Relaxed surfaces of In3Se4 (Fd-3m)

Miller indices refer to the conventional cell with roughly a = 11.5 Å. A slab's termination, or an adsorbate's site, needn't be the most stable one. Unless it was free, the lattice is the bulk crystal's, which may come from another functional.

A (111) slab (12 In and 16 Se atoms), relaxed in r2SCAN+rVV10 with the first 11 atoms held:
28
Lattice="8.139 0 0 -4.0695 7.0486 0 0 0 26.8002" pbc="T T F"
Se 2.035 3.524 11.997
Se 4.198 0.074 12.102
Se 8.011 0.074 12.102
Se 6.104 3.376 12.102
In -2.035 5.874 12.985
In 6.104 1.175 13.815
In 2.035 3.524 14.646
Se -0.128 2.276 15.529
Se 4.198 2.276 15.529
Se 2.035 6.022 15.529
Se -2.035 5.874 15.634
In 2.035 3.524 7.174
In -2.035 5.874 7.387
Se 2.035 1.259 9
Se 0.073 4.657 9
Se 3.996 4.657 9
Se 6.104 1.175 9.075
In 0.005 2.352 10.375
In 4.065 2.352 10.375
In 2.035 5.868 10.375
In 4.077 0.004 17.227
In 8.132 0.004 17.227
In 6.104 3.516 17.227
In 2.035 3.524 18.255
Se 6.104 1.175 18.565
Se 2.035 1.014 18.748
Se -0.139 4.779 18.748
Se 4.209 4.779 18.748

A (111) slab (24 In and 32 Se atoms), relaxed in r2SCAN+rVV10:
56
Lattice="8.139 0 0 0 14.0971 0 0 0 27.6309" pbc="T T F"
In 6.104 3.676 7.027
In 2.035 5.878 7.48
Se 2.035 8.382 8.85
Se 0.16 11.679 8.843
Se 3.909 11.679 8.843
Se 6.104 1.293 9.031
Se 4.166 4.6 9.034
Se 8.043 4.6 9.034
Se 6.104 8.195 9.008
Se 2.035 1.168 9.166
In 6.104 12.847 9.268
In 0.038 9.319 10.263
In 4.032 9.319 10.263
In 6.104 5.866 10.387
In 2.035 12.916 10.43
In 0.037 2.375 10.517
In 4.033 2.375 10.517
Se 2.035 10.564 11.903
Se 6.104 10.46 12.027
Se 6.104 3.506 12.05
Se 4.208 7.143 12.089
Se 8 7.143 12.089
Se 0.109 0.029 12.187
Se 3.96 0.029 12.187
Se 2.035 3.366 12.221
In 2.035 5.922 12.98
In 6.104 12.857 13.148
In 6.104 8.282 13.74
In 2.035 1.116 13.891
In 2.035 10.638 14.483
In 6.104 3.476 14.651
Se 6.104 6.032 15.41
Se 4.179 9.369 15.444
Se 8.03 9.369 15.444
Se 0.139 2.255 15.542
Se 3.931 2.255 15.542
Se 2.035 5.892 15.581
Se 2.035 13.035 15.604
Se 6.104 12.931 15.728
In 4.106 7.023 17.114
In 8.102 7.023 17.114
In 2.035 3.532 17.244
In 6.104 10.579 17.201
In 4.107 0.079 17.368
In 8.101 0.079 17.368
In 2.035 10.648 18.363
Se 6.104 8.23 18.465
Se 2.035 1.203 18.623
Se 0.096 4.798 18.597
Se 3.973 4.798 18.597
Se 2.035 8.105 18.6
Se 6.104 1.016 18.781
Se 4.23 11.816 18.788
Se 7.979 11.816 18.788
In 6.104 3.52 20.151
In 2.035 5.722 20.604

A (310) slab (36 In and 48 Se atoms), relaxed in r2SCAN+rVV10 with the first 28 atoms held:
84
Lattice="11.5103 0 0 0 18.1993 0 0 0 24.5216" pbc="T T F"
Se 11.42 0.853 10.81
Se 5.846 9.952 10.81
In 8.633 0.91 10.924
In 10.071 5.46 10.924
In 8.633 10.01 10.924
In 7.194 14.559 10.924
Se 5.846 0.967 11.039
Se 11.42 10.067 11.039
In 5.755 3.64 11.834
Se 2.968 3.754 11.777
In 0 12.74 11.834
Se 2.787 12.854 11.777
Se 8.542 3.525 11.892
Se 8.723 12.625 11.892
Se 5.665 6.312 12.63
Se 0.091 15.412 12.63
In 1.439 1.82 12.744
In 2.878 6.37 12.744
In 4.316 10.92 12.744
In 2.878 15.469 12.744
Se 0.091 6.427 12.859
Se 5.665 15.527 12.859
Se 8.542 0.115 13.597
Se 8.723 9.214 13.597
In 5.755 0 13.654
Se 2.787 8.985 13.712
In 0 9.1 13.654
Se 2.968 18.085 13.712
Se 10.009 7.889 5.878
Se 7.257 16.989 5.878
In 6.398 1.331 6.342
In 10.868 10.431 6.342
Se 5.662 8.338 7.484
In 8.245 8.367 7.52
Se 0.093 17.438 7.484
In 9.02 17.467 7.52
Se 2.516 2.376 7.749
Se 3.239 11.475 7.749
Se 8.827 1.83 8.344
Se 8.439 10.93 8.344
In 0.036 1.966 8.431
In 5.719 11.066 8.431
In 4.382 0.138 8.552
In 1.373 9.238 8.552
Se 0.02 4.702 8.94
Se 5.735 13.802 8.94
In 2.767 4.523 9.242
In 2.988 13.623 9.242
Se 5.524 4.551 9.253
Se 0.231 13.651 9.253
In 5.582 7.14 9.884
In 0.173 16.24 9.884
Se 2.87 7.167 10.146
Se 8.427 7.362 10.069
Se 2.885 16.266 10.146
Se 8.838 16.462 10.069
Se 5.872 2.679 14.414
Se 11.393 11.779 14.414
In 7.333 7.161 14.52
In 9.933 16.26 14.52
Se 11.452 2.847 14.571
Se 5.813 11.947 14.571
In 8.587 2.743 14.781
In 8.678 11.843 14.781
In 11.42 5.753 15.378
In 5.845 14.853 15.378
Se 2.611 5.551 15.463
Se 3.144 14.651 15.463
Se 8.824 5.34 15.713
Se 8.442 14.439 15.713
In 2.889 8.177 16.234
In 2.866 17.276 16.234
Se 0.141 8.264 16.253
Se 5.614 17.364 16.253
Se 5.677 7.721 16.435
Se 0.078 16.821 16.435
In 11.412 1.217 16.714
In 5.853 10.317 16.714
In 4.411 3.437 16.977
In 1.345 12.537 16.977
Se 9.038 1.931 17.237
Se 8.227 11.03 17.237
Se 2.359 1.246 17.617
Se 3.396 10.345 17.617

A (100) slab (24 In and 32 Se atoms), relaxed in r2SCAN+rVV10 with the first 26 atoms held:
56
Lattice="8.139 0 0 0 16.278 0 0 0 25.8503" pbc="T T F"
Se 1.907 2.035 11.396
Se 6.232 2.035 11.396
Se 1.907 10.174 11.396
Se 6.232 10.174 11.396
In 0 0 11.486
In 0 4.069 11.486
In 0 8.139 11.486
In 0 12.208 11.486
Se 1.907 6.104 11.577
Se 6.232 6.104 11.577
Se 1.907 14.243 11.577
Se 6.232 14.243 11.577
In 4.069 2.035 12.925
In 4.069 10.174 12.925
Se 0 4.198 14.273
Se 0 8.011 14.273
Se 0 12.337 14.273
Se 0 16.15 14.273
In 2.035 6.104 14.364
In 6.104 6.104 14.364
In 2.035 14.243 14.364
In 6.104 14.243 14.364
Se 4.069 4.198 14.455
Se 4.069 8.011 14.455
Se 4.069 12.337 14.455
Se 4.069 16.15 14.455
In 0 14.243 6.959
Se 4.069 0.62 7.885
Se 4.069 11.589 7.885
Se 4.069 4.079 8.442
Se 4.069 8.129 8.442
In 2.113 2.177 8.72
In 6.026 2.177 8.72
Se 0 3.889 8.713
Se 0 8.32 8.713
In 2.113 10.032 8.72
In 6.026 10.032 8.72
Se 0 0.196 8.764
Se 0 12.012 8.764
In 4.069 14.243 9.47
In 4.069 6.104 9.995
In 0 2.033 16.01
In 0 10.175 16.01
In 4.069 0.139 17.097
In 4.069 4.121 17.119
Se 2.177 6.104 17.095
Se 5.962 6.104 17.095
In 4.069 8.088 17.119
In 4.069 12.07 17.097
Se 2.226 14.243 17.097
Se 5.913 14.243 17.097
Se 2.236 2.07 17.508
Se 5.903 2.07 17.508
Se 2.236 10.139 17.508
Se 5.903 10.139 17.508
In 0 14.243 18.937

A (210) slab (24 In and 32 Se atoms), relaxed in r2SCAN+rVV10 with the first 22 atoms held:
56
Lattice="11.5103 0 0 -5.7551 12.8689 0 0 0 24.1132" pbc="T T F"
Se 5.846 0.041 9.987
In -1.439 4.504 10.509
Se 5.846 8.968 11.031
Se 2.968 2.695 11.112
Se 8.542 2.452 11.193
In 5.755 2.574 11.152
In -2.878 9.008 11.152
Se -0.091 9.049 11.274
In 1.439 0.643 11.796
Se 5.665 5.107 12.318
In 2.878 5.148 12.439
In 0 11.582 12.439
Se 2.787 11.704 12.399
Se -2.787 11.46 12.48
Se 0.091 5.188 12.561
In 4.316 9.652 13.083
Se 5.846 1.246 13.604
In 8.633 1.287 13.726
In 0 7.721 13.726
Se -2.787 7.843 13.685
Se -0.091 1.327 13.848
Se 2.787 7.6 13.767
Se 2.354 1.729 7.023
Se -0.267 7.972 7.036
Se 9.002 1.185 7.256
In -1.245 12.419 7.304
Se 6.197 7.775 7.357
In -2.688 8.055 7.83
In -0.105 1.663 7.889
Se 3.007 10.393 8.33
Se 0.085 4.221 8.474
In 2.83 3.72 8.67
Se 5.544 3.873 8.721
In 5.655 10.114 8.674
Se -3.103 10.479 8.8
In 1.328 8.458 9.044
In 8.518 0.014 9.547
In 5.651 6.369 9.678
Se 2.902 6.355 9.784
Se 5.592 12.731 9.884
Se 8.456 6.513 10.016
In 7.095 5.678 14.534
Se 2.618 3.618 14.83
Se -0.132 10.244 14.845
In -2.903 10.368 14.906
In -0.092 4.058 14.954
Se 8.807 3.671 15.187
Se 5.814 9.823 15.157
In 5.678 12.369 15.766
In 3.068 5.982 15.905
Se 0.426 6.384 16.226
Se 8.957 0.022 16.252
In 4.525 1.725 16.263
In 2.49 10.133 16.459
Se 5.518 6.056 16.613
Se -3.372 12.307 16.618
